Relaxed crystal structures

Zr2BCl2 (P-3m1), relaxed in r2SCAN+D4:
{"group": "P-3m1", "cell": {"a": 3.504, "c": 9.172}, "sites": [["B", "1a", 0, 0, 0], ["Zr", "2d", "1/3", "2/3", 0.1399], ["Cl", "2d", "2/3", "1/3", 0.329]]}

Hg2ZrCl5 (I4/m), relaxed in r2SCAN+D4:
{"group": "I4/m", "cell": {"a": 9.478, "c": 5.266}, "sites": [["Zr", "2a", 0, 0, 0], ["Cl", "2b", 0, 0, 0.5], ["Cl", "8h", 0.2134, 0.1413, 0], ["Hg", "4d", 0, 0.5, 0.25]]}

LiZrCl3 (P-6), relaxed in r2SCAN+D4:
{"group": "P-6", "cell": {"a": 6.466, "c": 5.885}, "sites": [["Li", "2g", 0, 0, 0.2492], ["Zr", "2h", "1/3", "2/3", 0.2298], ["Cl", "3j", 0.3253, 0.0138, 0], ["Cl", "3k", 0.0061, 0.6799, 0.5]]}

ZrCl3 (P63/mcm), relaxed in HSE06+D3:
{"group": "P6_3/mcm", "cell": {"a": 6.264, "c": 6.008}, "sites": [["Zr", "2b", 0, 0, 0], ["Cl", "6g", 0.3248, 0, 0.25]]}

ZrBrCl2 (Cmcm), relaxed in r2SCAN+D4:
{"group": "Cmcm", "cell": {"a": 11.227, "b": 6.75, "c": 6.096}, "sites": [["Zr", "4a", 0, 0, 0], ["Br", "4c", 0, 0.3293, 0.25], ["Cl", "8g", 0.1585, 0.8512, 0.25]]}

Cd2ZrCl5 (I4/m), relaxed in r2SCAN+D4:
{"group": "I4/m", "cell": {"a": 9.438, "c": 5.303}, "sites": [["Zr", "2a", 0, 0, 0], ["Cl", "2b", 0, 0, 0.5], ["Cl", "8h", 0.2141, 0.1421, 0], ["Cd", "4d", 0, 0.5, 0.25]]}

Hg4ZrCl5 (Cmmm), relaxed in r2SCAN+D4:
{"group": "Cmmm", "cell": {"a": 5.358, "b": 12.358, "c": 9.091}, "sites": [["Zr", "2a", 0, 0, 0], ["Cl", "2b", 0.5, 0, 0], ["Cl", "8n", 0, 0.1394, 0.1882], ["Hg", "2d", 0, 0, 0.5], ["Hg", "2c", 0.5, 0, 0.5], ["Hg", "4f", 0.25, 0.25, 0.5]]}

Hg4ZrCl5 (Cmmm), relaxed in r2SCAN+rVV10:
{"group": "Cmmm", "cell": {"a": 5.348, "b": 12.131, "c": 9.056}, "sites": [["Zr", "2a", 0, 0, 0], ["Cl", "2b", 0.5, 0, 0], ["Cl", "8n", 0, 0.1421, 0.1888], ["Hg", "2d", 0, 0, 0.5], ["Hg", "2c", 0.5, 0, 0.5], ["Hg", "4f", 0.25, 0.25, 0.5]]}

Hg4ZrCl5 (Amm2), relaxed in r2SCAN+D4:
{"group": "Amm2", "cell": {"a": 8.96, "b": 12.454, "c": 5.499}, "sites": [["Hg", "2a", 0, 0, 0], ["Hg", "2a", 0, 0, 0.5007], ["Hg", "4d", 0, 0.2493, 0.4298], ["Zr", "2b", 0.5, 0, -0.2012], ["Cl", "2b", 0.5, 0, 0.2292], ["Cl", "8f", 0.3117, 0.1364, 0.7197]]}

Hg4ZrCl5 (Amm2), relaxed in r2SCAN+rVV10:
{"group": "Amm2", "cell": {"a": 8.821, "b": 12.433, "c": 5.398}, "sites": [["Hg", "2a", 0, 0, 0], ["Hg", "2a", 0, 0, 0.5063], ["Hg", "4d", 0, 0.2202, 0.2537], ["Zr", "2b", 0.5, 0, 0.817], ["Cl", "2b", 0.5, 0, 0.2589], ["Cl", "8f", 0.3083, 0.1373, 0.7461]]}
